Relaxed structures from a DFT study of interstitial O in amorphous In-Ga-Zn oxide (In:Ga:Zn = 3:1:1)

They can include metastable forms and reference structures, such as a clean host or a free molecule. Learned potentials proposed many of the starting structures, and made any amorphous part.

A periodic cell (Ga14In42O99Zn14, charge -2), relaxed in HSE06:
169
Lattice="13.0419 0 0 0 13.0419 0 0 0 13.0419" pbc="T T T"
O 3.023 4.349 0.129
In 7.957 12.537 0.139
O 10.009 12.166 0.236
O 1.61 7.026 0.327
In 6.948 9.624 0.406
O 9.152 9.392 0.688
O 11.338 1.432 0.836
In 5.018 4.484 0.815
O 7.529 4.396 0.929
In 12.883 5.973 0.916
O 5 6.587 0.854
In 3.322 8.262 0.922
O 11.281 4.461 0.992
O 5.627 2.486 1.128
O 6.319 11.53 1.069
O 1.427 2.349 1.2
O 12.444 9.642 1.214
In 1.173 10.903 1.338
Ga 9.446 4.806 1.371
In 10.569 10.568 1.564
O 3.917 0.503 1.824
O 8.142 0.945 1.785
In 12.505 2.864 1.751
Ga 7.464 2.737 1.948
In 6.945 6.806 1.871
Zn 2.316 3.971 2.025
O 3.261 10.323 2.029
O 9.112 6.514 2.108
O 6.712 8.789 2.367
In 4.794 11.706 2.421
O 0.857 12.668 2.399
Zn 2.111 0.971 2.457
O 9.286 3.307 2.513
O 0.569 4.591 2.497
In 10.141 1.059 2.587
O 12.418 6.927 2.723
O 4.03 4.257 2.752
O 3.11 7.552 2.838
O 11.007 12.136 3.029
In 4.723 2.014 3.215
In 12.509 8.821 3.435
O 0.915 10.21 3.432
O 8.165 11.308 3.408
Zn 9.767 7.603 3.513
O 10.507 9.383 3.452
O 11.654 2.243 3.584
O 6.628 2.703 3.624
O 6.258 5.87 3.577
Zn 7.473 0.108 3.659
O 5.577 0.089 3.819
Ga 0.021 5.684 3.921
In 3.148 9.343 3.895
O 2.848 1.815 4.03
In 4.172 6.029 3.972
In 12.934 11.99 4.032
In 6.992 9.792 4.165
O 4.952 10.491 4.236
Zn 10.335 3.691 4.347
O 9.161 0.645 4.582
O 11.572 5.144 4.804
In 9.825 11.48 4.75
In 6.681 4.3 4.943
O 1.53 5.686 5.036
O 8.678 4.019 5.311
O 12.835 7.781 5.333
Zn 12.38 1.924 5.41
O 9.581 7.351 5.438
O 3.724 7.532 5.356
O 4.736 4.623 5.542
Zn 4.968 12.084 5.457
O 0.425 0.23 5.649
O 2.124 9.605 5.638
O 6.698 8.454 5.695
O 11.746 11.283 5.669
In 2.359 1.319 6.037
O 0.913 2.833 5.985
O 8.542 10.464 5.994
O 3.16 12.454 6.048
In 1.758 7.615 6.104
Zn 8.742 5.743 6.167
In 11.419 6.673 6.339
O 10.882 2.628 6.375
Ga 1.162 4.538 6.434
Zn 4.944 8.55 6.428
In 9.007 1.722 6.468
Zn 8.467 8.637 6.536
O 6.349 12.78 6.549
O 4.2 2.106 6.778
Ga 2.67 10.873 6.81
O 7.069 2.453 6.972
Ga 12.819 12.062 6.973
Ga 4.216 3.945 7.136
O 7.073 5.556 7.109
O 4.364 10.3 7.26
Zn 7.778 11.7 7.284
Ga 5.723 1.225 7.364
O 12.808 5.287 7.435
O 10.1 5.517 7.55
O 9.254 12.971 7.483
O 2.521 4.41 7.638
O 1.078 10.982 7.72
O 1.72 7.326 8.126
In 11.214 3.755 8.157
O 4.68 7.735 8.258
O 8.367 8.077 8.379
O 12.173 12.999 8.372
In 7.391 3.939 8.453
O 11.467 7.833 8.488
O 1.923 1.287 8.626
In 6.568 6.951 8.621
O 9.305 2.865 8.691
O 5.233 4.18 8.653
O 6.971 10.92 8.92
Zn 1.666 3.214 8.961
O 5.346 0.847 9.129
In 13.01 6.529 9.141
O 12.76 2.826 9.202
In 5.021 9.912 9.192
In 9.706 6.615 9.313
In 10.277 12.618 9.262
Ga 3.065 7.643 9.36
O 10.017 10.563 9.373
Ga 0.058 1.019 9.641
Zn 1.261 10.357 9.595
Ga 11.173 9.216 9.742
In 3.391 0.287 9.767
O 7.867 5.655 9.843
O 11.329 5.319 9.942
O 3.009 9.425 9.876
In 8.187 9.604 10.094
O 6.332 8.433 10.233
O 1.666 12.142 10.204
O 8.58 0.31 10.321
Ga 8.766 2.108 10.336
In 6.582 12.509 10.323
O 7.087 2.994 10.391
O 4.611 11.603 10.427
In 4.774 3.479 10.523
O 2.595 4.004 10.498
O 12.741 9.62 10.53
O 1.057 7.126 10.706
O 11.46 0.467 10.79
O 3.796 6.72 10.787
O 9.815 8.252 10.75
O 0.868 1.313 11.369
O 3.814 1.803 11.399
O 9.554 3.132 11.624
O 7.552 10.841 11.72
In 11.226 4.409 11.816
In 7.799 4.537 11.75
O 5.693 4.883 11.818
In 2.199 5.742 11.752
In 5.526 7.225 11.856
Zn 3.59 10.534 11.857
Ga 1.389 12.659 11.932
O 6.518 0.525 12.117
In 1.856 2.868 12.189
O 0.283 4.474 12.317
In 0.275 8.55 12.277
O 9.478 5.571 12.529
Ga 11.485 0.091 12.604
O 11.748 7.228 12.713
O 4.802 9.119 12.705
O 3.046 12.339 12.652
In 9.661 7.635 12.838
O 1.954 9.685 12.804
O 7.387 7.528 12.861
O 13.001 12.056 12.853
In 4.702 0.763 12.995
